Relaxed structures: Cmce Ga(111) on Fm-3m GeTe(110)

2 cells of Ga(111) on 2 of GeTe(110), with [1-10] along [1-10]; the film is strained by +0.7% and −4.3% in the plane and +1.6% along its normal. The learned potential PET-MAD placed the film on the substrate, for up to three pairs of terminations. DFT then relaxed up to 6 Å on each side of the interface, with the rest of the substrate held and the rest of the film rigid, and the same atoms of each slab alone.

The strained slab of Cmce Ga(111) alone (Ga32), relaxed in r2SCAN+rVV10:
32
Lattice="4.2036 0 0 0 11.8895 0 0 0 23.04" pbc="T T F"
Ga 1.05 2.372 6.45
Ga 3.152 8.317 6.45
Ga 1.905 0.039 6.82
Ga 4.007 5.984 6.82
Ga 1.985 4.593 7.01
Ga 4.087 10.537 7.01
Ga 3.231 2.167 7.842
Ga 1.129 8.112 7.843
Ga 0.844 5.867 9.266
Ga 2.946 11.812 9.266
Ga 1.887 3.499 9.71
Ga 3.989 9.444 9.71
Ga 4.146 2.128 10.309
Ga 2.044 8.073 10.309
Ga 3.089 5.672 10.767
Ga 0.988 11.617 10.767
Ga 2.826 3.499 12.284
Ga 0.724 9.444 12.284
Ga 3.846 1.081 12.711
Ga 1.744 7.026 12.711
Ga 3.993 5.682 13.38
Ga 1.891 11.627 13.38
Ga 0.841 3.316 13.722
Ga 2.942 9.26 13.722
Ga 0.561 1.092 15.186
Ga 2.663 7.037 15.186
Ga 3.903 4.521 15.979
Ga 1.801 10.466 15.979
Ga 1.836 3.207 16.214
Ga 3.938 9.152 16.214
Ga 2.733 0.83 16.51
Ga 0.631 6.775 16.51
